Relaxed structures from a DFT study of the reaction SiH2Cl* + H* → SiH2* + HCl(g) (elimination from an adsorbed fragment; the group's Cl leaves with the other site's H, and its Si atom bonds to that site) at two neighbouring top atoms (C-SiH2Cl and C-H) on otherwise H-covered 4H-SiC(000-1)

They can include metastable forms, forms that only their symmetry keeps from distorting, and reference structures, such as a clean host or a free molecule. Many lattices were held, and may come from another functional. Learned potentials proposed many of the starting structures, and made any amorphous part.

A slab (48 C, 1 Cl, 25 H and 49 Si atoms), relaxed in r2SCAN+rVV10 with the first 36 atoms held:
123
Lattice="10.6518 0 0 -5.3259 9.2247 0 0 0 25" pbc="T T F"
H 3.551 0 6
H 8.877 0 6
H 0.888 1.538 6
H 6.213 1.538 6
H -1.775 3.075 6
H 3.551 3.075 6
H 0.888 4.612 6
H 6.213 4.612 6
H -1.775 6.15 6
H 3.551 6.15 6
H -4.438 7.687 6
H 0.888 7.687 6
Si 3.551 0 7.49
Si 8.877 0 7.49
Si 0.888 1.538 7.49
Si 6.213 1.538 7.49
Si -1.775 3.075 7.49
Si 3.551 3.075 7.49
Si 0.888 4.612 7.49
Si 6.213 4.612 7.49
Si -1.775 6.15 7.49
Si 3.551 6.15 7.49
Si -4.438 7.687 7.49
Si 0.888 7.687 7.49
C 0 0 8.117
C 5.326 0 8.117
C 2.663 1.538 8.117
C 7.989 1.538 8.117
C 0 3.075 8.117
C 5.326 3.075 8.117
C -2.663 4.612 8.117
C 2.663 4.612 8.117
C 0 6.15 8.117
C 5.326 6.15 8.117
C -2.663 7.687 8.117
C 2.663 7.687 8.117
Si 0 0.001 10.006
Si 5.326 0 10.006
Si 2.663 1.538 10.008
Si 7.988 1.538 10.007
Si 0 3.075 10.007
Si 5.325 3.075 10.008
Si -2.664 4.612 10.006
Si 2.663 4.612 10.007
Si 0 6.149 10.007
Si 5.326 6.15 10.007
Si -2.662 7.688 10.007
Si 2.663 7.687 10.006
C 3.552 0.002 10.642
C 8.876 0 10.637
C 0.888 1.539 10.642
C 6.212 1.537 10.642
C -1.776 3.075 10.638
C 3.55 3.075 10.644
C 0.889 4.611 10.642
C 6.212 4.612 10.642
C -1.775 6.149 10.638
C 3.551 6.148 10.641
C -4.438 7.688 10.637
C 0.888 7.687 10.638
Si 3.55 0.001 12.526
Si 8.876 0 12.519
Si 0.888 1.537 12.526
Si 6.213 1.538 12.526
Si -1.776 3.075 12.52
Si 3.55 3.074 12.529
Si 0.889 4.612 12.526
Si 6.215 4.612 12.525
Si -1.775 6.149 12.519
Si 3.549 6.15 12.525
Si -4.438 7.688 12.519
Si 0.888 7.687 12.52
C 1.775 -0.001 13.149
C 7.101 -0.001 13.149
C 9.762 1.538 13.146
C -0.888 4.612 13.149
C -3.55 6.151 13.146
C -0.887 7.686 13.146
C 4.439 7.688 13.146
C 4.436 1.541 13.166
C 1.779 3.075 13.166
C 7.102 3.075 13.152
C 4.436 4.609 13.162
C 1.775 6.15 13.152
Si 9.762 1.537 15.034
Si 7.104 3.075 15.042
Si -0.89 4.612 15.039
Si 4.441 4.617 15.049
Si -3.549 6.153 15.035
Si 1.773 6.152 15.042
Si -0.887 7.685 15.035
Si 4.44 7.691 15.035
Si -3.552 9.223 15.04
Si 1.776 9.223 15.039
Si 4.439 1.531 15.06
Si 1.769 3.073 15.06
C 8.876 0 15.632
C 0.881 1.533 15.629
C 6.217 1.536 15.639
C -1.774 3.074 15.635
C 0.885 4.615 15.639
C 6.218 4.616 15.632
C -1.775 6.15 15.632
C 3.551 6.156 15.632
C -4.439 7.687 15.633
C 0.886 7.688 15.635
C -1.776 9.217 15.63
C 3.547 3.07 15.724
H 8.88 0.001 16.735
H 0.868 1.519 16.729
H 6.238 1.527 16.741
H -1.77 3.071 16.737
H 0.866 4.628 16.741
H 6.243 4.628 16.733
H -1.776 6.153 16.735
H 3.549 6.184 16.733
H -4.438 7.688 16.736
H 0.882 7.69 16.737
H -1.782 9.199 16.729
Si 3.626 3.207 17.564
H 5.017 3.214 18.073
H 2.945 4.421 18.072
Cl 2.73 1.67 18.65

A slab (48 C, 1 Cl, 25 H and 49 Si atoms), relaxed in r2SCAN+rVV10 with the first 36 atoms held:
123
Lattice="10.6518 0 0 -5.3259 9.2247 0 0 0 25" pbc="T T F"
H 3.551 0 6
H 8.877 0 6
H 0.888 1.538 6
H 6.213 1.538 6
H -1.775 3.075 6
H 3.551 3.075 6
H 0.888 4.612 6
H 6.213 4.612 6
H -1.775 6.15 6
H 3.551 6.15 6
H -4.438 7.687 6
H 0.888 7.687 6
Si 3.551 0 7.49
Si 8.877 0 7.49
Si 0.888 1.538 7.49
Si 6.213 1.538 7.49
Si -1.775 3.075 7.49
Si 3.551 3.075 7.49
Si 0.888 4.612 7.49
Si 6.213 4.612 7.49
Si -1.775 6.15 7.49
Si 3.551 6.15 7.49
Si -4.438 7.687 7.49
Si 0.888 7.687 7.49
C 0 0 8.117
C 5.326 0 8.117
C 2.663 1.538 8.117
C 7.989 1.538 8.117
C 0 3.075 8.117
C 5.326 3.075 8.117
C -2.663 4.612 8.117
C 2.663 4.612 8.117
C 0 6.15 8.117
C 5.326 6.15 8.117
C -2.663 7.687 8.117
C 2.663 7.687 8.117
Si 2.663 1.537 10.005
Si 7.997 1.537 9.999
Si 0.002 3.077 10.006
Si 5.327 3.078 10.004
Si -2.665 4.617 10.013
Si 2.662 4.615 10.005
Si -0.003 6.15 10.012
Si 5.323 6.151 10.012
Si -2.665 7.684 10.006
Si 2.66 7.683 10.014
Si -5.324 9.223 10.006
Si 0.001 9.222 10.004
C 0.889 1.537 10.639
C 6.224 1.537 10.618
C -1.773 3.078 10.633
C 3.55 3.08 10.632
C 0.888 4.614 10.644
C 6.207 4.615 10.65
C -4.438 7.687 10.647
C -1.778 9.219 10.632
C 3.553 9.221 10.634
C 3.55 6.145 10.656
C -1.776 6.155 10.657
C 0.88 7.685 10.651
Si 0.886 1.537 12.522
Si 6.239 1.536 12.485
Si -1.772 3.082 12.512
Si 3.545 3.085 12.51
Si 0.888 4.616 12.529
Si 6.203 4.613 12.539
Si -4.438 7.685 12.534
Si 0.878 7.688 12.541
Si -1.782 9.214 12.509
Si 3.555 9.216 12.514
Si 3.55 6.14 12.55
Si -1.778 6.16 12.551
C 4.454 1.534 13.055
C 9.756 1.537 13.129
C 7.106 3.079 13.133
C 1.782 9.221 13.134
C 1.779 0.003 13.162
C 1.776 3.074 13.152
C -0.885 4.617 13.156
C 4.428 4.593 13.208
C 7.096 6.147 13.17
C 1.771 6.153 13.171
C -0.899 7.71 13.212
C 4.44 7.682 13.163
Si 4.49 1.536 14.877
Si 9.745 1.539 15.01
Si 1.777 3.059 15.045
Si 7.114 3.082 15.018
Si -0.879 4.624 15.048
Si 1.79 9.22 15.02
Si 1.774 0.02 15.06
Si 4.422 4.555 15.144
Si 7.099 6.147 15.063
Si 1.773 6.152 15.064
Si -0.901 7.746 15.147
Si 4.447 7.676 15.056
C 0.844 1.541 15.611
C 6.232 1.537 15.556
C -1.773 3.082 15.624
C 0.901 4.605 15.646
C 3.554 9.221 15.627
C 3.55 2.948 15.706
C 6.22 4.596 15.663
C 3.549 6.135 15.674
C -1.775 6.163 15.665
C -4.425 7.694 15.653
C 0.895 7.705 15.667
C 3.542 0.139 15.757
H 8.87 0.019 16.729
H 0.766 1.544 16.706
H 6.191 1.536 16.653
H 8.87 3.063 16.726
H 0.897 4.597 16.749
H 6.276 4.574 16.765
H -1.796 6.102 16.764
H 3.528 6.174 16.776
H -4.428 7.693 16.755
H 0.949 7.729 16.768
Si 3.489 1.609 17.08
H -1.96 8.346 17.64
H 2.306 1.615 17.966
H 4.65 1.598 18.003
Cl -2.121 7.841 18.842

A slab (48 C, 24 H and 49 Si atoms), relaxed in r2SCAN+rVV10 with the first 36 atoms held:
121
Lattice="10.6518 0 0 -5.3259 9.2247 0 0 0 25" pbc="T T F"
H 3.551 0 6
H 8.877 0 6
H 0.888 1.538 6
H 6.213 1.538 6
H -1.775 3.075 6
H 3.551 3.075 6
H 0.888 4.612 6
H 6.213 4.612 6
H -1.775 6.15 6
H 3.551 6.15 6
H -4.438 7.687 6
H 0.888 7.687 6
Si 3.551 0 7.49
Si 8.877 0 7.49
Si 0.888 1.538 7.49
Si 6.213 1.538 7.49
Si -1.775 3.075 7.49
Si 3.551 3.075 7.49
Si 0.888 4.612 7.49
Si 6.213 4.612 7.49
Si -1.775 6.15 7.49
Si 3.551 6.15 7.49
Si -4.438 7.687 7.49
Si 0.888 7.687 7.49
C 0 0 8.117
C 5.326 0 8.117
C 2.663 1.538 8.117
C 7.989 1.538 8.117
C 0 3.075 8.117
C 5.326 3.075 8.117
C -2.663 4.612 8.117
C 2.663 4.612 8.117
C 0 6.15 8.117
C 5.326 6.15 8.117
C -2.663 7.687 8.117
C 2.663 7.687 8.117
Si 2.663 1.537 10.005
Si 7.998 1.538 9.998
Si 0.003 3.077 10.007
Si 5.327 3.078 10.003
Si -2.665 4.616 10.014
Si 2.661 4.616 10.006
Si -0.003 6.15 10.012
Si 5.323 6.15 10.012
Si -2.665 7.684 10.006
Si 2.661 7.683 10.014
Si -5.323 9.223 10.006
Si 0.001 9.222 10.003
C 0.889 1.537 10.638
C 6.225 1.537 10.616
C -1.772 3.079 10.634
C 3.549 3.081 10.631
C 0.888 4.614 10.646
C -4.438 7.686 10.646
C -1.777 9.218 10.631
C 3.554 9.221 10.634
C 6.207 4.615 10.651
C 3.55 6.145 10.657
C -1.776 6.154 10.657
C 0.88 7.685 10.651
Si 0.886 1.537 12.521
Si 6.24 1.537 12.481
Si -1.772 3.083 12.514
Si 3.545 3.086 12.507
Si 0.889 4.615 12.533
Si 6.203 4.612 12.541
Si -4.438 7.684 12.532
Si 0.877 7.687 12.541
Si -1.781 9.214 12.508
Si 3.554 9.216 12.513
Si 3.55 6.138 12.552
Si -1.777 6.16 12.552
C 4.455 1.537 13.044
C 9.756 1.537 13.129
C 7.107 3.078 13.133
C 1.781 9.22 13.132
C 1.777 0.002 13.155
C 1.777 3.072 13.155
C -0.885 4.617 13.163
C 4.428 4.591 13.212
C 7.097 6.147 13.172
C 1.771 6.152 13.172
C -0.899 7.708 13.212
C 4.44 7.681 13.163
Si 4.485 1.537 14.865
Si 9.745 1.537 15.009
Si 7.114 3.079 15.017
Si 1.787 9.219 15.016
Si 1.78 0.02 15.05
Si 1.779 3.054 15.05
Si -0.88 4.624 15.056
Si 7.098 6.147 15.065
Si 1.772 6.151 15.065
Si 4.447 7.675 15.056
Si 4.419 4.547 15.152
Si -0.907 7.753 15.152
C 6.229 1.537 15.549
C 0.844 1.537 15.61
C -1.774 3.079 15.627
C -4.424 7.696 15.65
C 3.551 9.22 15.625
C 3.548 0.14 15.721
C 3.548 2.935 15.719
C 0.902 4.603 15.65
C 6.22 4.595 15.666
C 3.549 6.132 15.677
C -1.777 6.167 15.675
C 0.893 7.704 15.666
H 6.18 1.536 16.646
H 8.866 0.018 16.728
H 0.768 1.537 16.704
H 8.867 3.055 16.729
H 0.904 4.594 16.753
H 6.277 4.567 16.767
H -1.801 6.125 16.778
H 3.525 6.173 16.779
H -4.422 7.704 16.753
H 0.951 7.733 16.767
Si 3.491 1.54 17.071
H 2.312 1.54 17.971
H 4.648 1.54 18.003
